Relaxed structures: amorphous In56Ge25W19 oxide

A learned potential made each cell by melting and quenching, and DFT then relaxed it at 0 K.

A cell of the glass, with its volume free (Ge9In20O66W6), relaxed in r2SCAN+rVV10:
101
Lattice="11.0476 0 0 0 11.0476 0 0 0 11.0476" pbc="T T T"
O 9.652 0.766 0.08
O 1.775 3.491 0.053
In 3.179 10.939 0.115
W 3.536 4.171 0.305
O 7.642 5.074 0.525
O 10.174 3.512 0.592
O 2.124 9.236 0.572
O 0.808 6.689 1.04
In 0.446 10.471 0.965
O 6.309 1.492 1.146
O 4.931 10.066 1.069
O 3.563 5.737 1.2
O 6.599 7.841 1.325
O 1.837 0.877 1.54
Ge 8.76 4.166 1.497
In 0.657 4.585 1.549
In 8.278 1.049 1.631
O 9.339 7.701 1.719
O 8.078 10.063 1.79
O 3.728 3.173 1.854
O 8.039 2.949 2.461
O 9.718 5.272 2.486
W 7.855 8.366 2.463
In 5.765 2.526 2.802
O 0.336 9.392 2.817
Ge 4.923 10.086 2.831
O 9.975 0.699 2.958
In 0.869 7.389 3.116
O 4.474 0.703 3.245
O 1.528 5.352 3.263
O 3.658 8.979 3.341
In 2.508 1.434 3.388
O 10.926 3.251 3.382
O 5.468 4.419 3.497
In 3.46 4.831 3.712
O 6.36 9.472 3.711
O 7.681 7.061 3.797
W 10.616 10.598 4.114
O 9.267 9.203 4.162
W 10.186 4.588 4.319
O 1.224 0.186 4.496
O 6.792 1.844 4.512
O 2.564 3.093 4.586
O 10.559 6.4 4.616
O 4.383 6.493 4.689
O 8.495 4.466 4.756
In 6.417 5.596 4.93
O 1.835 7.749 4.895
Ge 3.52 8.042 4.859
In 9.063 7.605 5.495
O 10.008 0.154 5.783
In 6.358 9.27 5.877
O 4.564 1.587 5.979
O 10.708 3.698 6.008
O 4.301 9.017 6.127
W 6.268 2.128 6.22
O 7.024 7.13 6.236
O 6.221 3.922 6.258
O 6.946 0.158 6.422
In 1.651 2.971 6.466
O 8.371 9.246 6.778
Ge 8.655 0.012 6.93
O 8.443 1.958 6.929
O 0.551 8.937 7.035
O 1.943 1.124 7.261
O 1.178 5.86 7.35
Ge 9.602 3.206 7.379
O 9.684 6.993 7.44
O 3.145 3.972 7.466
O 3.654 6.978 7.554
Ge 0.337 7.363 7.78
O 8.59 4.526 7.86
In 3.894 0.979 7.952
O 5.883 1.811 8.117
Ge 2.772 5.543 8.078
In 7.706 7.651 8.166
Ge 4.209 8.54 8.185
O 5.94 8.963 8.183
In 1.018 10.537 8.183
O 10.941 2.787 8.397
O 3.201 10.003 8.409
O 9.563 10.954 8.488
O 6.754 5.987 9.155
O 0.811 7.562 9.467
W 8.017 4.843 9.677
O 2.887 5.51 9.842
O 7.875 3.041 9.923
O 1.202 0.414 10.04
O 4.107 1.243 10.018
O 9.599 5.687 9.964
O 4.32 8.142 9.993
O 8.178 8.551 9.976
Ge 8.915 10.369 10.077
In 6.144 1.811 10.165
O 7.209 10.905 10.2
In 0.116 2.162 10.343
O 5.032 3.805 10.504
In 6.126 9.062 10.649
O 10.342 9.462 10.672
In 2.542 7.372 10.893
In 10.219 7.427 10.876

A cell of the glass, with its volume free (Ge8In18O64W7), relaxed in r2SCAN+rVV10:
97
Lattice="11.0428 0 0 0 11.0428 0 0 0 11.0428" pbc="T T T"
O 11.026 6.8 0.023
In 2.003 7.239 0.043
O 3.644 8.506 0.025
O 9.953 1.791 0.198
O 3.063 5.482 0.189
O 1.797 2.149 0.371
Ge 3.181 10.202 0.38
O 4.608 0.11 0.599
Ge 6.747 6.711 0.646
W 2.653 3.788 0.715
O 7.869 9.309 0.661
In 0.472 0.517 0.843
O 5.838 5.205 0.817
O 8.453 6.437 0.775
O 7.386 0.921 0.856
W 8.421 2.36 0.923
O 9.753 4.276 1.165
O 1.929 10.271 1.657
O 3.898 3.44 1.933
O 1.347 4.375 1.912
O 6.175 7.856 1.877
O 1.651 7.33 2.133
O 9.896 10.58 2.123
W 8.448 9.608 2.345
In 9.133 5.98 2.643
O 8.357 2.634 2.74
In 5.503 4.513 2.778
O 0.324 1.463 2.972
O 8.938 8.068 3.11
O 4.304 6.181 3.243
Ge 4.981 7.804 3.164
O 3.931 9.137 3.192
In 1.874 8.977 3.358
O 7.392 10.609 3.402
In 2.16 5.899 3.496
In 0.415 3.405 3.592
O 7.404 5.276 3.694
O 10.649 5.409 3.891
O 5.804 2.935 4.074
O 0.222 9.724 4.241
Ge 10.937 0.366 4.326
In 7.578 1.52 4.377
O 2.249 4.079 4.373
O 6.127 8.021 4.554
O 2.035 7.426 5.013
O 9.465 1.012 5.106
O 3.357 1.703 5.227
Ge 4.908 2.412 5.515
Ge 7.276 5.122 5.462
O 0.958 0.89 5.651
O 5.619 5.566 5.701
O 11.038 3.524 5.837
O 6.173 1.257 5.953
O 7.736 3.469 6.009
In 10.421 5.466 5.987
O 4.444 9.878 6.064
W 5.794 8.71 6.206
In 2.193 3.381 6.332
O 8.486 6.117 6.293
In 2.728 0.087 6.456
O 7.064 9.901 6.526
O 4.386 3.602 6.765
O 2.604 5.475 6.804
O 4.087 7.442 6.835
O 1.856 9.283 6.919
In 10.601 1.745 7.018
Ge 4.396 5.494 7.013
W 2.011 7.508 6.966
O 0.317 6.864 7.107
O 6.389 7.557 7.5
Ge 7.685 3.171 7.838
O 10.29 10.809 7.788
In 5.94 0.32 7.858
O 3.927 0.86 7.926
O 1.455 2.234 7.901
O 9.213 2.543 8.253
O 7.068 4.734 8.37
In 7.957 6.644 8.501
O 6.367 2.266 8.586
O 9.172 8.315 8.726
O 4.647 5.632 8.756
O 2.406 7.445 8.84
O 5.371 9.732 9.087
W 9.416 10.038 9.112
O 9.493 5.343 9.2
In 4.606 7.771 9.156
O 7.82 10.892 9.273
In 2.721 1.606 9.417
In 5.642 4.072 9.866
O 6.511 7.267 10.069
O 3.83 3.163 10.243
O 0.836 4.301 10.235
O 2.082 10.828 10.184
O 10.431 10.176 10.549
W 10.428 5.154 10.709
In 6.322 10.407 10.837
O 7.496 3.433 10.888

A cell of the glass, with its volume free (Ge9In20O66W6), relaxed in r2SCAN+rVV10:
101
Lattice="11.0049 0 0 0 11.0049 0 0 0 11.0049" pbc="T T T"
O 8.879 2.92 0.066
In 1.589 3.506 0.076
In 7.51 4.545 0.23
O 2.085 1.504 0.524
In 4.182 6.123 0.503
O 6.241 6.213 0.648
O 9.643 7.65 0.574
O 6.065 2.991 0.684
In 2.341 8.817 0.9
Ge 5.715 9.749 0.868
In 7.683 1.459 1.028
In 10.919 6.068 0.998
O 5.91 0.35 1.549
In 4.404 1.952 1.498
O 7.127 8.988 1.549
In 9.825 9.597 1.481
O 0.4 4.155 1.575
O 4.343 8.916 1.592
O 8.849 5.29 1.678
O 1.656 7.079 1.814
O 0.807 9.864 1.838
In 7.734 7.025 1.903
O 8.706 0.11 2.3
In 1.361 0.739 2.409
O 4.085 6.094 2.629
O 3.347 3.405 2.726
O 3.428 0.584 2.827
O 8.001 2.806 2.844
In 9.881 3.949 3.046
O 10.988 2.006 3.224
O 9.161 8.362 3.23
O 10.872 6.148 3.283
In 4.721 7.92 3.518
In 7.489 9.851 3.509
O 5.791 4.47 3.604
Ge 1.516 6.986 3.629
O 6.719 7.407 3.68
O 5.658 1.663 3.898
W 3.832 4.611 3.947
O 2.74 8.36 3.949
Ge 6.766 3.014 4.059
O 5.431 9.903 4.09
Ge 4.493 0.376 4.246
O 2.257 5.519 4.367
O 0.958 0.094 4.511
Ge 9.855 7.206 4.454
O 8.914 5.677 4.676
O 0.493 7.865 4.89
O 9.974 3.176 5.055
In 6.868 5.848 5.12
W 0.12 1.681 5.172
O 4.761 6.327 5.337
O 3.946 3.598 5.424
O 8.017 10.402 5.451
O 7.212 3.62 5.605
In 1.993 9.526 5.552
O 3.549 0.387 5.704
O 1.51 2.522 5.825
O 9.052 7.988 5.942
O 6.407 8.175 6.226
O 10.328 0.886 6.549
In 9.025 4.167 6.665
Ge 4.873 7.408 6.754
O 3.622 8.574 6.78
W 7.951 9.168 6.757
In 3.216 2.162 6.983
O 7.66 5.723 7.09
O 10.865 5.065 7.311
O 1.23 9.601 7.431
O 6.535 10.428 7.607
O 2.029 6.664 7.892
O 9.195 9.673 8.043
O 5.029 1.901 8.083
O 2.611 3.992 8.136
O 8.777 2.856 8.193
O 5.232 6.637 8.288
In 0.031 10.945 8.323
W 1.256 5.161 8.429
O 1.901 1.344 8.548
O 7.561 8.023 8.467
Ge 6.969 6.181 8.628
In 2.608 8.593 8.678
O 3.843 10.557 8.711
W 5.65 0.202 8.932
O 10.747 7.896 9.149
O 6.522 4.588 9.36
O 0.248 3.484 9.474
Ge 9.76 2.534 9.558
In 5.041 3.234 9.716
W 9.115 8.186 9.652
Ge 2.694 0.555 9.902
O 10.269 0.903 9.908
O 6.906 1.031 9.904
O 8.365 6.328 9.86
O 5.723 9.698 10.146
O 1.14 5.654 10.23
O 1.819 10.037 10.231
O 3.234 7.621 10.435
O 4.298 1.216 10.465
O 8.898 9.718 10.566
O 3.606 4.152 10.95

A cell of the glass, with its volume free (Ge8In18O64W7), relaxed in r2SCAN+rVV10:
97
Lattice="10.81 0 0 0 10.81 0 0 0 10.81" pbc="T T T"
O 4.489 0.258 0.052
O 3.865 5.69 0.066
In 10.766 7.547 0.138
O 1.793 4.417 0.163
O 7.77 9.586 0.218
O 7.325 1.867 0.306
W 0.385 2.32 0.362
O 10.241 0.838 0.617
O 2.155 1.605 0.611
O 5.032 2.67 0.645
O 9.789 5.835 0.72
O 6.75 4.802 0.902
O 4.646 8.413 0.89
Ge 2.903 8.666 0.901
In 5.828 6.66 1.036
O 1.912 7.249 1.084
O 10.118 9.03 1.41
W 6.981 3.17 1.568
W 2.754 5.046 1.672
O 2.272 9.947 1.917
In 3.693 1.293 1.957
O 0.334 3.049 1.991
Ge 8.36 9.268 1.957
O 3.379 3.559 2.291
O 7.312 7.811 2.288
O 8.517 3.404 2.405
In 10.179 4.854 2.479
O 4.301 6.072 2.489
O 7.846 0.043 2.561
O 1.434 5.382 2.806
O 5.071 0.268 3.036
O 5.97 2.981 3.075
In 0.506 9.623 3.157
O 2.208 1.674 3.46
O 10.393 0.787 3.814
O 4.27 8.43 3.828
O 9.26 9.025 3.786
O 9.289 5.823 4.035
O 1.341 7.857 4.03
Ge 4.62 6.75 4.09
Ge 5.135 9.904 4.247
O 6.26 6.19 4.375
In 8.03 7.45 4.425
In 8.331 0.13 4.551
W 0.896 1.788 4.618
O 0.306 3.465 4.676
In 6.585 4.12 4.663
O 6.649 9.337 5.011
O 1.538 10.534 5.042
O 3.521 6.071 5.266
O 8.293 3.687 5.664
W 1.78 7.339 5.662
O 4.467 10.645 5.78
In 9.859 5.057 5.892
O 1.137 5.713 5.961
O 7.09 1.099 6.058
O 2.456 1.946 6.106
Ge 2.775 0.172 6.18
O 9.28 10.282 6.33
O 5.524 3.786 6.377
O 3.211 8.318 6.436
O 0.064 1.659 6.509
O 8.628 6.933 6.502
O 0.658 8.226 6.718
In 4.316 5.255 7.114
In 6.306 10.268 7.08
In 7.349 2.861 7.291
O 5.915 6.618 7.251
Ge 9.872 0.66 7.499
In 1.352 3.084 7.64
In 9.649 8.572 7.575
O 10.489 4.276 7.691
O 2.452 10.322 7.79
O 7.518 8.802 7.996
Ge 3.29 8.639 8.232
O 2.851 4.402 8.339
W 7.314 6.899 8.316
O 8.772 1.709 8.38
O 4.907 9.292 8.415
O 7.901 5.19 8.508
O 3.416 6.861 8.512
O 3.967 1.799 8.781
O 10.155 10.295 8.816
O 6.216 3.221 9.005
O 6.497 0.462 9.106
O 0.998 1.838 9.239
O 9.276 7.297 9.208
O 0.941 6.405 9.414
In 9.875 5.185 9.457
Ge 2.534 5.65 9.626
In 2.538 0.463 9.709
W 5.408 1.872 9.842
O 6.468 7.232 9.916
O 2.519 9.115 9.944
In 8.625 0.456 10.143
In 5.824 9.475 10.31
O 9.946 3.328 10.367
